Relaxed point defects in BaSr4Te5 (C2/m)

Each is one defect in a periodic cell, named by the atoms that it adds and removes. Nearby atoms may have rearranged, and its site needn't be the most stable one. Unless it was free, the lattice is the bulk crystal's, which may come from another functional.

One Te vacancy (Ba5Sr20Te24, charge +2), relaxed in r2SCAN:
49
Lattice="-5.7827 0 10.2241 -7.9487 11.9819 0.0001 -7.9487 -11.9819 0.0001" pbc="T T T"
Te -10.22 -4.795 1.057
Te -2.252 -2.344 1.119
Te -10.179 0 1.149
Te -2.253 2.344 1.12
Te -10.218 4.795 1.058
Sr -4.484 -0.002 1.81
Sr -4.331 -4.752 2.056
Sr -12.306 -2.403 2.08
Sr -12.305 2.404 2.081
Sr -4.332 4.751 2.056
Te -14.385 -4.871 3.109
Te -14.526 0 3.139
Te -14.386 4.868 3.11
Te -6.444 -2.351 3.154
Te -6.442 2.349 3.153
Sr -8.522 -9.385 4.01
Sr -8.521 9.383 4.007
Sr -8.724 -4.775 4.071
Sr -8.679 0 4.128
Sr -8.722 4.775 4.072
Te -10.839 -7.259 5.105
Te -10.838 -2.398 5.105
Te -10.838 2.398 5.105
Te -10.839 7.26 5.105
Sr -12.953 -4.773 6.138
Sr -12.997 0 6.079
Sr -12.952 4.774 6.138
Sr -13.155 -9.382 6.201
Sr -13.154 9.385 6.199
Te -7.287 -4.87 7.1
Te -15.234 -2.348 7.054
Te -7.15 0.002 7.065
Te -15.232 2.35 7.055
Te -7.288 4.872 7.101
Sr -9.368 -2.404 8.128
Sr -9.369 2.404 8.129
Sr -17.344 -4.751 8.152
Sr -17.343 4.752 8.153
Sr -17.19 0.001 8.401
Te -19.422 -2.342 9.088
Te -11.496 0 9.062
Te -19.424 2.343 9.09
Te -11.458 -4.794 9.151
Te -11.457 4.794 9.152
Ba -13.73 -7.18 10.218
Ba -13.731 -2.422 10.216
Ba -5.782 -0.001 10.216
Ba -13.73 2.421 10.218
Ba -13.729 7.181 10.216

One Te vacancy (Ba5Sr20Te24, charge +1, atomic moments summing to 0.1 μB), relaxed in r2SCAN:
49
Lattice="-5.7827 0 10.2241 -7.9487 11.9819 0.0001 -7.9487 -11.9819 0.0001" pbc="T T T"
Te -10.221 -4.795 1.059
Te -2.259 -2.375 1.086
Te -10.211 0 1.081
Te -2.26 2.376 1.085
Te -10.222 4.795 1.059
Sr -4.408 0.001 1.976
Sr -4.356 -4.777 2.068
Sr -12.316 -2.398 2.075
Sr -12.316 2.397 2.075
Sr -4.355 4.776 2.067
Te -14.437 -4.812 3.128
Te -6.475 -2.378 3.145
Te -14.486 -0.002 3.141
Te -6.475 2.378 3.144
Te -14.437 4.811 3.129
Sr -8.639 -9.515 4.057
Sr -8.71 -4.785 4.079
Sr -8.691 0 4.097
Sr -8.711 4.785 4.078
Sr -8.638 9.514 4.059
Te -10.838 -7.221 5.104
Te -10.837 -2.395 5.105
Te -10.838 2.396 5.104
Te -10.84 7.22 5.106
Sr -12.966 -4.784 6.131
Sr -12.984 0 6.112
Sr -12.966 4.784 6.131
Sr -13.039 -9.513 6.151
Sr -13.038 9.514 6.152
Te -7.24 -4.813 7.081
Te -15.2 -2.375 7.067
Te -7.189 0.001 7.068
Te -15.201 2.377 7.066
Te -7.241 4.814 7.081
Sr -17.32 -4.775 8.141
Sr -9.36 -2.397 8.134
Sr -9.36 2.397 8.134
Sr -17.32 4.777 8.141
Sr -17.267 0 8.234
Te -11.453 -4.795 9.15
Te -19.413 -2.376 9.122
Te -11.465 0 9.129
Te -19.414 2.376 9.12
Te -11.454 4.795 9.149
Ba -13.728 -7.189 10.217
Ba -13.728 -2.404 10.216
Ba -5.779 0 10.216
Ba -13.729 2.404 10.218
Ba -13.729 7.189 10.216

One Ba vacancy (Ba4Sr20Te25, charge -2), relaxed in r2SCAN:
49
Lattice="-5.7827 0 10.2241 -7.9487 11.9819 0.0001 -7.9487 -11.9819 0.0001" pbc="T T T"
Te -10.203 -4.795 1.066
Te -2.313 -2.42 1.081
Te -10.194 0.001 1.064
Te -2.313 2.42 1.081
Te -10.202 4.797 1.067
Sr -12.374 -2.35 2.031
Sr -12.374 2.351 2.03
Sr -4.361 -4.783 2.077
Sr -4.311 0 2.054
Sr -4.361 4.784 2.077
Te -14.455 -4.79 3.143
Te -6.506 -2.401 3.149
Te -14.44 0 3.147
Te -6.505 2.401 3.148
Te -14.455 4.79 3.143
Sr -8.691 -9.638 4.016
Sr -8.691 9.639 4.016
Sr -8.708 -4.794 4.085
Sr -8.688 0.001 4.118
Sr -8.708 4.794 4.086
Te -10.836 -7.196 5.109
Te -10.836 -2.41 5.107
Te -18.785 0 5.109
Te -10.836 2.411 5.107
Te -10.836 7.198 5.109
Sr -12.964 -4.793 6.131
Sr -12.984 0.001 6.098
Sr -12.964 4.795 6.131
Sr -12.981 -9.637 6.2
Sr -12.981 9.639 6.201
Te -7.216 -4.788 7.074
Te -15.167 -2.4 7.068
Te -7.232 0.001 7.067
Te -15.167 2.402 7.069
Te -7.217 4.79 7.075
Sr -17.31 -4.783 8.14
Sr -17.31 4.785 8.14
Sr -9.298 -2.35 8.185
Sr -17.36 0.001 8.163
Sr -9.299 2.351 8.185
Te -11.47 -4.796 9.15
Te -19.358 -2.42 9.134
Te -19.358 2.422 9.133
Te -11.469 4.798 9.15
Te -11.474 0 9.153
Ba -13.728 -7.306 10.221
Ba -13.727 -2.41 10.22
Ba -13.726 2.411 10.22
Ba -13.727 7.308 10.22

One Sr vacancy (Ba5Sr19Te25, charge -2), relaxed in r2SCAN:
49
Lattice="-5.7827 0 10.2241 -7.9487 11.9819 0.0001 -7.9487 -11.9819 0.0001" pbc="T T T"
Te -10.221 -4.784 1.056
Te -2.263 -2.416 1.074
Te -10.227 0 1.056
Te -2.262 2.417 1.074
Te -10.222 4.784 1.055
Sr -4.366 -4.79 2.081
Sr -12.327 -2.351 2.15
Sr -4.362 0 2.093
Sr -4.366 4.792 2.082
Sr -12.327 2.352 2.151
Te -14.447 -4.791 3.127
Te -6.51 -2.397 3.129
Te -14.489 0 3.092
Te -6.509 2.398 3.128
Te -14.446 4.792 3.127
Sr -8.701 -4.796 4.082
Sr -16.598 -2.363 4.118
Sr -8.785 0 4.111
Sr -16.598 2.364 4.119
Sr -8.702 4.796 4.083
Te -10.858 -7.192 5.102
Te -10.779 -2.47 5.084
Te -18.791 0.001 5.126
Te -10.779 2.47 5.086
Te -10.859 7.193 5.101
Sr -12.981 -9.575 6.127
Sr -12.981 -4.713 6.128
Sr -12.981 4.714 6.128
Sr -12.981 9.577 6.126
Te -7.215 -4.785 7.085
Te -15.253 -2.48 7.11
Te -7.225 0 7.062
Te -15.253 2.482 7.111
Te -7.215 4.786 7.086
Sr -9.375 -7.18 8.139
Sr -9.413 -2.359 8.105
Sr -17.251 0.001 8.111
Sr -9.413 2.36 8.106
Sr -9.375 7.181 8.14
Te -11.471 -4.783 9.166
Te -19.418 -2.392 9.159
Te -19.417 2.394 9.16
Te -11.47 4.784 9.166
Te -11.389 0 9.279
Ba -13.738 -7.186 10.218
Ba -13.722 -2.347 10.15
Ba -5.791 0.001 10.223
Ba -13.722 2.347 10.15
Ba -13.738 7.187 10.218

One interstitial Te atom (Ba5Sr20Te26, charge -2), relaxed in r2SCAN:
51
Lattice="-5.7827 0 10.2241 -7.9487 11.9819 0.0001 -7.9487 -11.9819 0.0001" pbc="T T T"
Ba -7.928 -2.337 0.005
Ba -7.889 2.403 0.039
Ba -7.889 7.201 0.025
Ba -7.927 11.924 0.008
Te -10.575 4.793 0.923
Te -10.164 -4.73 1.02
Te -2.219 2.336 1.022
Te -2.258 -2.448 1.057
Te -10.199 0.062 1.053
Sr -12.07 -7.187 2.032
Sr -4.417 -4.808 2.039
Sr -12.367 2.409 2.04
Te -7.102 4.815 1.951
Sr -12.242 -2.251 2.052
Sr -4.305 -0.133 2.062
Te -6.567 -7.192 3.132
Te -6.527 -2.516 3.131
Te -14.478 0.118 3.13
Te -14.32 -4.128 3.326
Te -6.393 1.759 3.329
Sr -8.717 -9.579 4.097
Sr -8.717 -4.802 4.096
Sr -16.68 -2.283 4.124
Sr -8.732 -0.122 4.127
Sr -8.979 4.778 4.263
Te -10.861 -7.192 5.111
Te -18.762 0.014 5.148
Te -10.917 2.293 5.082
Te -10.911 7.278 5.079
Te -10.816 -2.416 5.153
Sr -13.002 -4.744 6.115
Sr -5.062 -2.369 6.124
Sr -13.014 -0.038 6.124
Sr -5.051 2.34 6.117
Sr -13.017 4.788 6.092
Te -7.237 -4.804 7.072
Te -7.243 -0.052 7.149
Te -15.185 2.406 7.075
Te -7.192 4.786 7.053
Te -15.204 -2.352 7.15
Sr -9.407 -7.189 8.112
Sr -17.296 -4.772 8.096
Sr -9.348 2.366 8.097
Sr -9.349 -2.43 8.158
Sr -17.298 0.034 8.155
Te -11.321 4.785 8.818
Te -11.515 -4.756 9.12
Te -19.368 -2.371 9.12
Te -11.424 -0.02 9.125
Te -19.462 2.36 9.118
Ba -13.71 -7.19 10.188

One interstitial Te atom (Ba5Sr20Te26, charge -1, atomic moments summing to 0.5 μB), relaxed in r2SCAN:
51
Lattice="-5.7827 0 10.2241 -7.9487 11.9819 0.0001 -7.9487 -11.9819 0.0001" pbc="T T T"
Ba -7.848 2.529 0.142
Ba -7.85 7.068 0.14
Te -10.101 -4.681 0.995
Te -2.24 -2.495 1.013
Te -10.181 0.105 1.014
Te -2.142 2.266 0.989
Te -10.446 4.789 1.009
Sr -11.844 -7.208 1.868
Sr -4.441 -4.792 2.025
Sr -12.211 -2.227 1.999
Sr -4.275 -0.163 2.005
Sr -12.39 2.392 2.028
Te -6.802 4.834 2.542
Te -6.55 -7.192 3.12
Te -6.527 -2.487 3.125
Te -14.48 0.094 3.123
Te -14.411 -4.073 3.196
Te -6.459 1.723 3.191
Sr -8.684 -4.793 4.115
Sr -8.798 -0.142 4.111
Sr -16.634 2.394 4.116
Sr -8.816 9.736 4.117
Sr -9.221 4.782 4.294
Te -10.873 -11.927 5.133
Te -10.835 -7.192 5.062
Te -10.862 -2.447 5.125
Te -10.983 2.268 5.112
Te -10.982 7.306 5.109
Sr -13.041 -4.806 6.031
Sr -5.094 2.409 6.041
Sr -5.101 -2.353 6.138
Sr -13.05 -0.055 6.135
Sr -13.068 4.789 6.143
Te -7.27 4.794 7.034
Te -7.226 -4.801 7.14
Te -15.213 -2.376 7.103
Te -7.253 -0.024 7.102
Te -15.175 2.399 7.139
Sr -9.396 -7.192 8.121
Sr -17.294 -4.757 8.093
Sr -9.366 -2.416 8.136
Sr -17.313 0.018 8.138
Sr -9.346 2.352 8.092
Te -11.333 4.791 8.95
Te -11.511 -4.769 9.082
Te -19.381 -2.425 9.116
Te -11.441 0.025 9.118
Te -19.456 2.367 9.084
Ba -13.684 -7.194 10.144
Ba -13.681 -2.3 10.192
Ba -13.675 11.875 10.193

One interstitial Ba atom (Ba6Sr20Te25, charge +2), relaxed in r2SCAN:
51
Lattice="-5.7827 0 10.2241 -7.9487 11.9819 0.0001 -7.9487 -11.9819 0.0001" pbc="T T T"
Ba -7.975 2.365 0.016
Ba -7.974 7.223 0.018
Te -10.263 -4.692 0.939
Te -2.32 2.291 0.938
Te -2.25 -2.344 1.075
Te -10.203 -0.05 1.075
Te -10.213 4.795 1.057
Sr -4.309 -4.731 2.042
Sr -12.26 2.337 2.042
Sr -4.8 4.794 1.972
Sr -12.337 -2.388 2.083
Sr -4.388 -0.009 2.084
Ba -9.385 -7.194 2.61
Te -6.464 -2.334 3.14
Te -14.415 -0.06 3.139
Te -14.244 4.793 3.108
Te -14.498 -4.767 3.155
Te -6.551 2.372 3.153
Sr -8.732 0.042 4.099
Sr -8.787 4.794 4.066
Sr -8.732 9.542 4.098
Sr -8.594 -4.369 4.324
Sr -16.543 1.971 4.327
Te -10.874 -2.329 5.143
Te -10.878 2.399 5.085
Te -10.879 7.187 5.088
Te -10.875 11.914 5.144
Te -10.961 -7.191 5.314
Sr -13.023 -4.708 6.121
Sr -5.077 2.312 6.123
Sr -12.965 4.792 6.149
Sr -12.963 0.014 6.175
Sr -12.965 9.572 6.177
Te -7.251 4.794 6.988
Te -15.177 -2.391 7.078
Te -7.23 -0.004 7.082
Te -15.151 2.382 7.135
Te -15.152 7.203 7.136
Sr -9.392 2.401 8.049
Sr -9.393 7.187 8.051
Sr -9.334 -2.317 8.19
Sr -17.284 -0.078 8.19
Sr -17.234 4.792 8.197
Te -11.384 -4.731 9.108
Te -19.335 2.333 9.112
Te -11.503 4.795 9.112
Te -19.399 -2.43 9.171
Te -11.447 0.036 9.17
Ba -13.484 -7.187 9.82
Ba -13.675 -2.365 10.194
Ba -21.625 -0.029 10.195

One interstitial Ba atom (Ba6Sr20Te25, charge +1, atomic moments summing to 0.3 μB), relaxed in r2SCAN:
51
Lattice="-5.7827 0 10.2241 -7.9487 11.9819 0.0001 -7.9487 -11.9819 0.0001" pbc="T T T"
Ba -7.972 2.358 0.012
Ba -7.962 7.223 0.014
Te -10.329 -4.685 0.926
Te -2.302 2.296 0.935
Te -2.261 -2.358 1.069
Te -10.199 -0.055 1.067
Te -10.207 4.798 1.058
Sr -4.34 -4.748 2.04
Sr -12.253 2.33 2.043
Sr -4.753 4.798 1.967
Sr -12.348 -2.388 2.077
Sr -4.377 0.002 2.083
Ba -9.367 -7.166 2.621
Te -6.462 -2.326 3.146
Te -14.416 -0.061 3.138
Te -14.216 4.737 3.127
Te -14.497 -4.774 3.156
Te -6.545 2.378 3.151
Sr -8.726 0.041 4.095
Sr -8.773 4.796 4.068
Sr -8.728 9.542 4.09
Sr -8.599 -4.386 4.299
Sr -16.547 2.009 4.293
Te -10.877 -2.324 5.138
Te -10.86 2.394 5.091
Te -10.878 7.188 5.084
Te -10.865 11.921 5.139
Te -10.958 -7.163 5.329
Sr -13.019 -4.713 6.126
Sr -5.068 2.332 6.128
Sr -12.968 4.785 6.146
Sr -12.967 0.02 6.174
Sr -12.962 9.576 6.174
Te -7.257 4.806 6.997
Te -15.181 -2.392 7.078
Te -7.225 -0.005 7.073
Te -15.163 2.38 7.135
Te -15.145 7.205 7.128
Sr -9.38 2.394 8.064
Sr -9.402 7.187 8.056
Sr -9.338 -2.332 8.179
Sr -17.286 -0.067 8.187
Sr -17.242 4.795 8.193
Te -11.388 -4.736 9.107
Te -19.337 2.339 9.119
Te -11.506 4.78 9.108
Te -19.407 -2.416 9.161
Te -11.446 0.022 9.175
Ba -13.519 -7.184 9.881
Ba -13.686 -2.404 10.213
Ba -21.636 -0.017 10.199

One interstitial Sr atom (Ba5Sr21Te25, charge +2), loosely relaxed in r2SCAN:
51
Lattice="-5.7827 0 10.2241 -7.9487 11.9819 0.0001 -7.9487 -11.9819 0.0001" pbc="T T T"
Ba -7.882 -7.192 0.013
Ba -7.921 -2.329 0.044
Ba -15.872 -0.068 0.046
Te -10.154 -4.737 1.014
Te -2.209 2.344 1.018
Te -10.27 4.792 1.035
Te -2.246 -2.439 1.086
Te -10.197 0.041 1.084
Sr -4.147 4.796 1.632
Sr -4.405 -4.765 2.098
Sr -12.262 -2.339 2.055
Sr -4.312 -0.06 2.054
Sr -12.354 2.366 2.099
Te -14.432 -4.702 3.084
Te -6.49 2.293 3.088
Te -14.469 4.791 3.132
Te -6.493 -2.362 3.162
Te -14.443 -0.038 3.16
Sr -9.143 4.793 4.041
Sr -8.656 -4.744 4.066
Sr -8.711 -0.005 4.102
Sr -16.605 2.345 4.067
Sr -8.706 9.584 4.099
Sr -13.708 -7.196 4.616
Te -10.735 -7.19 5.106
Te -10.792 -2.334 5.108
Te -10.899 2.365 5.129
Te -10.899 7.221 5.129
Te -10.79 11.913 5.107
Sr -13.068 4.792 6.113
Sr -13.006 0.034 6.155
Sr -13.007 9.548 6.156
Sr -12.848 -9.981 6.35
Sr -12.851 -4.401 6.347
Te -7.266 -4.802 7.079
Te -15.196 -2.345 7.115
Te -7.243 -0.051 7.117
Te -15.213 2.402 7.079
Te -7.33 4.793 7.183
Sr -17.341 -4.718 8.128
Sr -9.39 2.321 8.127
Sr -9.34 -2.398 8.189
Sr -17.287 -0.001 8.189
Sr -17.309 4.791 8.164
Te -11.472 4.791 9.049
Te -11.441 -4.774 9.211
Te -19.408 -2.399 9.167
Te -11.455 0.003 9.167
Te -19.386 2.369 9.212
Ba -13.748 2.412 10.175
Ba -13.748 7.172 10.176

Te in place of one Ba atom (Ba4Sr20Te26, charge +2), relaxed in r2SCAN:
50
Lattice="-5.7827 0 10.2241 -7.9487 11.9819 0.0001 -7.9487 -11.9819 0.0001" pbc="T T T"
Te -2.048 -2.151 0.937
Te -2.05 2.155 0.942
Te -10.262 -4.8 1.033
Te -10.24 0.001 1.041
Te -10.262 4.809 1.033
Sr -4.41 -4.823 2.098
Sr -12.333 -2.397 2.081
Sr -4.379 0.001 2.068
Sr -12.331 2.402 2.083
Sr -4.407 4.822 2.094
Te -14.602 0.004 2.847
Te -14.464 -4.794 3.132
Te -6.497 -2.378 3.138
Te -6.496 2.382 3.14
Te -14.465 4.795 3.137
Sr -8.736 0.002 4.016
Sr -8.715 -9.588 4.082
Sr -8.714 -4.789 4.075
Sr -8.711 4.788 4.074
Sr -8.712 9.589 4.079
Te -10.849 -7.205 5.101
Te -10.842 -2.363 5.101
Te -2.904 -0.002 5.093
Te -10.841 2.365 5.104
Te -10.842 7.205 5.102
Sr -12.972 -9.585 6.121
Sr -12.98 -4.788 6.123
Sr -12.984 0 6.14
Sr -12.98 4.789 6.125
Sr -12.975 9.582 6.119
Te -7.228 -4.793 7.067
Te -15.206 -2.389 7.063
Te -15.203 2.385 7.066
Te -7.226 4.79 7.069
Te -7.068 -0.001 7.411
Sr -9.338 -7.157 8.106
Sr -9.371 -2.403 8.124
Sr -17.323 0.002 8.116
Sr -9.37 2.402 8.128
Sr -9.333 7.152 8.105
Te -11.468 0.001 9.138
Te -11.436 -4.805 9.17
Te -11.438 4.805 9.167
Te -19.65 -2.147 9.268
Te -19.644 2.155 9.269
Ba -13.739 -7.173 10.216
Ba -13.74 -2.402 10.207
Te -5.792 -0.003 10.202
Ba -13.739 2.404 10.211
Ba -13.738 7.175 10.213

Te in place of one Ba atom (Ba4Sr20Te26, charge -2), relaxed in r2SCAN:
50
Lattice="-5.7827 0 10.2241 -7.9487 11.9819 0.0001 -7.9487 -11.9819 0.0001" pbc="T T T"
Ba -7.964 -7.496 0.021
Ba -7.859 2.377 0.034
Te -2.868 2.687 0.657
Te -2.341 -2.546 1.039
Te -10.157 -0.031 1.03
Te -10.172 4.754 1.04
Te -10.157 -4.851 1.051
Te -8.573 -10.859 1.367
Sr -12.401 2.321 1.932
Sr -12.281 -2.422 1.988
Sr -4.169 -0.008 2.01
Sr -12.315 7.13 2.06
Sr -12.43 -7.029 2.175
Te -6.446 -2.4 3.11
Te -14.5 -4.731 3.155
Te -14.256 -0.122 3.209
Te -6.469 2.386 3.167
Te -14.434 4.784 3.158
Sr -8.702 4.789 4.047
Sr -8.712 9.672 3.97
Sr -8.658 -4.792 4.056
Sr -8.652 -0.047 4.057
Sr -16.561 2.396 4.247
Te -10.883 2.383 4.945
Te -10.815 -7.19 5.087
Te -10.807 -2.451 5.087
Te -18.77 0.001 5.125
Te -10.808 7.188 5.089
Sr -12.961 -4.809 6.145
Sr -12.93 -0.055 6.14
Sr -12.935 4.799 6.113
Sr -12.972 -9.663 6.185
Sr -12.954 9.622 6.182
Te -7.189 -4.802 7.044
Te -15.153 -2.423 7.044
Te -7.236 -0.039 7.027
Te -7.198 4.759 7.029
Te -15.062 2.371 7.142
Sr -9.399 2.309 7.834
Sr -17.277 -4.824 8.124
Sr -17.254 4.793 8.137
Sr -9.301 -2.414 8.159
Sr -17.309 -0.047 8.157
Te -19.251 2.414 9.024
Te -11.489 -4.889 9.146
Te -19.327 -2.451 9.123
Te -11.452 -0.062 9.115
Te -11.478 4.805 9.113
Ba -13.69 -2.463 10.199
Ba -13.712 7.281 10.189

Te in place of one Ba atom (Ba4Sr20Te26, charge -4), relaxed in r2SCAN:
50
Lattice="-5.7827 0 10.2241 -7.9487 11.9819 0.0001 -7.9487 -11.9819 0.0001" pbc="T T T"
Ba -7.949 -2.499 0.007
Te -7.624 -10.769 0.805
Te -10.196 -0.039 1.025
Te -2.882 2.613 1.039
Te -10.211 4.773 1.032
Te -10.21 -4.839 1.063
Te -2.348 -2.454 1.092
Sr -12.67 2.151 1.857
Sr -4.372 -4.835 2.048
Sr -12.338 -2.406 2.045
Sr -4.345 -0.008 2.071
Sr -4.528 4.934 2.134
Te -6.513 -2.414 3.14
Te -14.437 4.843 3.147
Te -6.602 2.384 3.173
Te -6.598 7.208 3.171
Te -14.203 -0.345 3.6
Sr -8.617 -9.792 3.697
Sr -8.7 9.62 4.041
Sr -8.696 -4.828 4.053
Sr -8.734 -0.019 4.098
Sr -8.772 4.754 4.061
Te -10.825 -7.178 5.026
Te -2.878 -0.02 5.061
Te -10.867 2.38 5.078
Te -10.838 7.189 5.097
Te -10.775 -2.478 5.153
Sr -12.966 -9.63 6.147
Sr -12.953 -4.827 6.14
Sr -12.963 4.769 6.084
Sr -12.959 9.661 6.189
Sr -12.858 -0.033 6.32
Te -7.142 -4.728 7.029
Te -7.253 -0.017 7.026
Te -15.082 2.382 7.02
Te -7.24 4.769 7.039
Te -15.165 -2.477 7.134
Sr -17.155 4.905 8.011
Sr -17.302 -0.002 8.098
Sr -9.349 2.349 8.149
Sr -9.366 7.16 8.149
Sr -9.285 -2.375 8.193
Te -19.033 2.596 8.74
Te -11.456 -4.838 9.132
Te -19.339 -2.435 9.118
Te -11.556 4.844 9.094
Te -11.461 -0.065 9.247
Ba -13.745 -7.579 10.211
Ba -13.729 2.406 10.21
Ba -13.743 7.323 10.217

Te in place of one Ba atom (Ba4Sr20Te26, charge -1, atomic moments summing to 0.6 μB), loosely relaxed in r2SCAN:
50
Lattice="-5.7827 0 10.2241 -7.9487 11.9819 0.0001 -7.9487 -11.9819 0.0001" pbc="T T T"
Te -2.622 2.462 0.916
Te -10.169 -4.867 1.042
Te -10.2 -0.022 1.028
Te -10.192 4.784 1.039
Te -8.059 -10.869 1.068
Te -2.318 -2.444 1.066
Sr -12.279 -2.457 1.967
Sr -12.363 2.381 1.981
Sr -4.357 -4.808 2.062
Sr -4.386 -0.109 2.058
Sr -4.451 4.888 2.126
Te -14.475 -4.779 3.142
Te -6.518 -2.435 3.136
Te -6.489 2.384 3.122
Te -14.297 -0.141 3.204
Te -14.434 4.812 3.161
Sr -8.739 9.572 4.013
Sr -8.662 -9.568 4.083
Sr -8.7 -4.802 4.082
Sr -8.692 -0.032 4.076
Sr -8.706 4.778 4.062
Te -2.855 0.002 5.048
Te -10.87 2.385 5.024
Te -10.837 -7.206 5.087
Te -10.846 -2.425 5.085
Te -10.83 7.172 5.097
Sr -12.966 -4.808 6.132
Sr -5.042 2.318 6.147
Sr -12.953 4.793 6.132
Sr -12.932 -0.023 6.181
Sr -12.97 9.626 6.187
Te -15.154 -2.415 7.034
Te -7.236 -0.017 7.038
Te -7.203 -4.797 7.058
Te -15.14 2.375 7.063
Te -7.205 4.758 7.057
Sr -9.367 2.327 7.978
Sr -17.321 -0.058 8.12
Sr -17.268 4.81 8.117
Sr -9.348 7.162 8.119
Sr -9.297 -2.379 8.166
Te -19.282 2.402 9.039
Te -11.469 -4.835 9.139
Te -19.343 -2.441 9.119
Te -11.472 -0.036 9.142
Te -11.451 4.77 9.153
Ba -13.691 -7.338 10.223
Ba -13.725 -2.446 10.2
Ba -13.715 2.389 10.216
Ba -13.721 7.293 10.198

Te in place of one Ba atom (Ba4Sr20Te26, charge -3, atomic moments summing to 0.5 μB), relaxed in r2SCAN:
50
Lattice="-5.7827 0 10.2241 -7.9487 11.9819 0.0001 -7.9487 -11.9819 0.0001" pbc="T T T"
Ba -7.973 -7.57 0.017
Te -2.833 2.635 0.902
Te -10.157 -4.874 1.035
Te -10.183 -0.027 1.016
Te -10.222 4.751 1.041
Te -7.979 -10.871 1.142
Te -2.352 -2.485 1.06
Sr -12.602 2.214 1.909
Sr -12.256 -2.463 2.011
Sr -4.28 -0.006 2.036
Sr -4.371 -4.832 2.052
Sr -4.5 4.922 2.116
Te -6.49 -2.397 3.127
Te -14.512 -4.766 3.151
Te -6.549 2.392 3.15
Te -14.437 4.833 3.152
Te -14.107 -0.303 3.44
Sr -8.66 -9.645 3.982
Sr -8.677 9.671 3.972
Sr -8.678 -4.808 4.057
Sr -8.708 -0.019 4.081
Sr -8.741 4.775 4.053
Te -10.878 2.395 5.017
Te -10.834 -7.185 5.058
Te -10.771 -2.474 5.136
Te -2.875 -0.01 5.073
Te -10.818 7.208 5.085
Sr -12.961 -4.81 6.135
Sr -5.034 2.337 6.144
Sr -12.955 4.797 6.092
Sr -12.966 9.647 6.191
Sr -12.872 -0.037 6.258
Te -7.179 -4.767 7.04
Te -7.253 -0.005 7.033
Te -15.097 2.377 7.048
Te -7.219 4.771 7.037
Te -15.158 -2.44 7.076
Sr -9.387 2.365 8.033
Sr -17.307 -0.033 8.114
Sr -17.224 4.835 8.075
Sr -9.352 7.168 8.124
Sr -9.291 -2.387 8.176
Te -19.167 2.482 8.883
Te -11.477 -4.86 9.137
Te -19.334 -2.436 9.127
Te -11.539 4.842 9.087
Te -11.454 -0.052 9.194
Ba -13.716 -2.474 10.21
Ba -13.707 2.403 10.218
Ba -13.739 7.302 10.204

Te in place of one Sr atom (Ba5Sr19Te26, charge +2), loosely relaxed in r2SCAN:
50
Lattice="-5.7827 0 10.2241 -7.9487 11.9819 0.0001 -7.9487 -11.9819 0.0001" pbc="T T T"
Ba -7.955 -2.403 0.007
Ba -15.873 0 0.007
Ba -7.957 2.407 0.014
Te -10.211 -4.79 1.068
Te -2.289 -2.358 1.051
Te -10.212 -0.001 1.069
Te -2.287 2.356 1.055
Te -10.218 4.79 1.064
Sr -12.309 -2.408 2.04
Sr -12.306 2.406 2.044
Sr -4.369 -4.792 2.074
Sr -4.369 4.789 2.075
Sr -4.354 -0.001 2.172
Te -14.445 -4.781 3.132
Te -6.518 -2.4 3.139
Te -6.518 2.395 3.144
Te -14.446 4.777 3.136
Te -14.366 -0.003 3.301
Sr -8.724 -9.576 4.073
Sr -8.659 -4.844 4.06
Sr -8.676 -0.001 4.084
Sr -8.66 4.842 4.055
Sr -8.725 9.572 4.07
Te -10.818 -7.179 5.12
Te -18.774 -0.001 5.129
Te -10.816 7.172 5.12
Te -11.01 -2.211 5.17
Te -11.007 2.208 5.176
Sr -12.975 -9.585 6.138
Sr -12.975 -4.812 6.126
Te -12.981 0 6.096
Sr -12.976 4.812 6.13
Sr -12.975 9.582 6.135
Te -15.009 -2.207 6.988
Te -15.006 2.203 6.992
Te -7.245 -4.808 7.062
Te -7.219 -0.001 7.105
Te -7.247 4.812 7.061
Sr -9.343 -2.406 8.138
Sr -9.341 2.406 8.142
Sr -9.391 -7.144 8.163
Sr -17.314 -0.002 8.158
Sr -9.39 7.148 8.164
Te -11.586 0 8.865
Te -11.467 -4.78 9.149
Te -19.386 -2.399 9.15
Te -19.38 2.401 9.151
Te -11.466 4.783 9.151
Ba -13.732 -7.199 10.213
Ba -13.737 7.195 10.214

Te in place of one Sr atom (Ba5Sr19Te26, charge -2), relaxed in r2SCAN:
50
Lattice="-5.7827 0 10.2241 -7.9487 11.9819 0.0001 -7.9487 -11.9819 0.0001" pbc="T T T"
Ba -8.005 -7.154 0.014
Ba -7.993 7.153 0.006
Te -10.282 -4.789 1.094
Te -2.27 -2.398 1.075
Te -2.27 2.39 1.085
Te -10.28 4.793 1.095
Te -10.275 0.003 1.382
Sr -4.426 -0.004 2.027
Sr -4.419 -4.759 2.076
Sr -12.371 -2.4 2.05
Sr -12.373 2.398 2.051
Sr -4.419 4.758 2.073
Te -14.479 -4.804 3.141
Te -6.563 -2.409 3.097
Te -14.459 -0.003 3.15
Te -6.563 2.403 3.094
Te -14.478 4.795 3.142
Sr -8.698 -4.815 4.077
Sr -8.701 4.8 4.077
Sr -16.691 -2.302 4.172
Sr -8.675 -0.005 4.163
Sr -16.69 2.291 4.191
Te -3.05 -0.007 4.964
Te -10.847 -7.231 5.085
Te -10.818 -2.48 5.136
Te -10.832 2.456 5.14
Te -10.839 7.231 5.085
Sr -12.921 -4.91 6.099
Sr -12.832 -0.035 6.065
Sr -12.896 4.912 6.094
Sr -12.964 -9.629 6.151
Sr -12.963 9.622 6.153
Te -15.188 -2.868 7.036
Te -7.264 -4.759 7.079
Te -7.233 -0.004 7.132
Te -15.221 2.954 7.059
Te -7.261 4.748 7.078
Te -15.645 0.081 7.45
Sr -9.539 -7.081 8.233
Sr -9.362 -2.399 8.176
Sr -9.362 2.396 8.175
Sr -9.495 7.114 8.209
Te -11.434 0 9.137
Te -11.535 -9.501 9.182
Te -11.56 -4.681 9.207
Te -11.54 4.696 9.193
Te -11.528 9.504 9.181
Ba -13.95 -2.23 10.125
Ba -13.945 2.241 10.119
Ba -21.599 -0.003 10.209
